Relaxed crystal structures

RbScS2 (R-3m), relaxed in PBE:
{"group": "R-3m", "cell": {"a": 3.87, "c": 22.796}, "sites": [["Rb", "3a", 0, 0, 0], ["Sc", "3b", 0, 0, 0.5], ["S", "6c", 0, 0, 0.2276]]}

CsLaS2 (R-3m), relaxed in PBE:
{"group": "R-3m", "cell": {"a": 4.352, "c": 24.211}, "sites": [["Cs", "3a", 0, 0, 0], ["La", "3b", 0, 0, 0.5], ["S", "6c", 0, 0, 0.2289]]}

CsRbCl2 (R-3m), relaxed in PBE:
{"group": "R-3m", "cell": {"a": 4.865, "c": 23.911}, "sites": [["Cs", "3a", 0, 0, 0], ["Rb", "3b", 0, 0, 0.5], ["Cl", "6c", 0, 0, 0.2454]]}

CsKCl2 (R-3m), relaxed in PBE:
{"group": "R-3m", "cell": {"a": 4.74, "c": 23.478}, "sites": [["Cs", "3a", 0, 0, 0], ["K", "3b", 0, 0, 0.5], ["Cl", "6c", 0, 0, 0.2415]]}

CsNaCl2 (R-3m), relaxed in PBE:
{"group": "R-3m", "cell": {"a": 4.451, "c": 22.76}, "sites": [["Cs", "3a", 0, 0, 0], ["Na", "3b", 0, 0, 0.5], ["Cl", "6c", 0, 0, 0.2332]]}

Rb2BrCl (R-3m), relaxed in PBE:
{"group": "R-3m", "cell": {"a": 4.845, "c": 23.791}, "sites": [["Br", "3a", 0, 0, 0], ["Cl", "3b", 0, 0, 0.5], ["Rb", "6c", 0, 0, 0.2463]]}
